Relaxed crystal structures

ZnFe2(AsO4)2(OH)2 (P21/c), relaxed in r2SCAN+U:
{"group": "P2_1/c", "cell": {"a": 6.671, "b": 7.648, "c": 9.798, "beta": 131.23}, "sites": [["Zn", "2a", 0, 0, 0], ["Fe", "4e", 0.4664, 0.1351, 0.738], ["H", "4e", 0.3837, 0.1226, 0.0418], ["As", "4e", 0.1063, 0.6244, 0.8652], ["O", "4e", 0.2062, 0.6158, 0.7453], ["O", "4e", 0.2123, 0.0561, 0.4925], ["O", "4e", 0.2294, 0.1345, 0.7893], ["O", "4e", 0.2236, 0.6911, 0.4917], ["O", "4e", 0.3868, 0.1167, 0.1432]]}

Fe(SO4)(OH) (C2/c), relaxed in r2SCAN+U:
{"group": "C2/c", "cell": {"a": 6.905, "b": 7.892, "c": 7.238, "beta": 117.08}, "sites": [["Fe", "4b", 0, 0.5, 0], ["S", "4e", 0, 0.1627, 0.25], ["O", "8f", 0.1758, 0.0543, 0.3975], ["O", "8f", 0.0855, 0.2708, 0.1361], ["O", "4e", 0, 0.5942, 0.25], ["H", "4e", 0, 0.7166, 0.25]]}

Fe4SiO5(PO4)F (I-4m2), relaxed in r2SCAN+U:
{"group": "I-4m2", "cell": {"a": 5.336, "c": 13.05}, "sites": [["Fe", "8i", 0.2698, 0, 0.3691], ["Si", "2a", 0, 0, 0], ["P", "2c", 0, 0.5, 0.25], ["O", "2d", 0, 0.5, 0.75], ["O", "8i", 0.2497, 0, 0.0697], ["O", "8i", 0.2598, 0, 0.6836], ["F", "2b", 0, 0, 0.5]]}

Fe4SiO5(PO4)F (C2), relaxed in r2SCAN+U:
{"group": "C2", "cell": {"a": 7.542, "b": 7.54, "c": 7.525, "beta": 120.34}, "sites": [["Fe", "4c", 0.9933, 0.5, 0.7276], ["Fe", "4c", 0.2416, 0.2581, 0.7409], ["P", "2a", 0, 0.1315, 0], ["F", "2a", 0, 0.6218, 0], ["O", "4c", 0.1873, 0.011, 0.1262], ["O", "4c", 0.0474, 0.2512, 0.8636], ["Si", "2b", 0, 0.8773, 0.5], ["O", "2b", 0, 0.3861, 0.5], ["O", "4c", 0.802, 1.003, 0.3626], ["O", "4c", 0.9538, 0.7529, 0.6484]]}

Fe4SiO5(PO4)F (Pmn21), relaxed in r2SCAN+U:
{"group": "Pmn2_1", "cell": {"a": 6.505, "b": 7.53, "c": 7.478}, "sites": [["Fe", "4b", 0.7525, 0.7472, 0], ["Fe", "2a", 0, 0.413, 0.7852], ["Fe", "2a", 0, 0.8687, 0.7088], ["O", "2a", 0, 0.6493, 0.8513], ["F", "2a", 0, 0.1265, 0.6466], ["P", "2a", 0, 0.1231, 0.1312], ["O", "2a", 0, 0.9496, 0.0191], ["O", "2a", 0, 0.2861, 0.0122], ["O", "4b", 0.1901, 0.1224, 0.257], ["Si", "2a", 0, 0.6148, 0.3603], ["O", "2a", 0, 0.4343, 0.4837], ["O", "2a", 0, 0.7916, 0.481], ["O", "4b", 0.2045, 0.621, 0.2331]]}

Fe4SiO5(PO4)F (Cc), relaxed in r2SCAN+U:
{"group": "Ia", "cell": {"a": 12.09, "b": 6.402, "c": 9.745, "beta": 108.92}, "sites": [["Fe", "4a", 0.1905, 0.9967, 0.1935], ["Fe", "4a", 0.8052, 0.0512, 0.784], ["Fe", "4a", 0.0979, 0.1401, 0.4348], ["Fe", "4a", 0.8982, 0.8645, 0.5149], ["P", "4a", 0.0627, 0.6481, 0.3538], ["O", "4a", 0.0427, 0.8305, 0.4494], ["O", "4a", 0.9444, 0.6063, 0.2315], ["O", "4a", 0.1544, 0.706, 0.2858], ["O", "4a", 0.1011, 0.4572, 0.4537], ["Si", "4a", 0.916, 0.3514, 0.5947], ["O", "4a", 0.9454, 0.1633, 0.4963], ["O", "4a", 0.034, 0.3988, 0.7275], ["O", "4a", 0.8095, 0.2955, 0.6557], ["O", "4a", 0.8766, 0.5562, 0.4889], ["O", "4a", 0.2456, 0.0901, 0.4082], ["F", "4a", 0.6979, 0.8282, 0.6466]]}
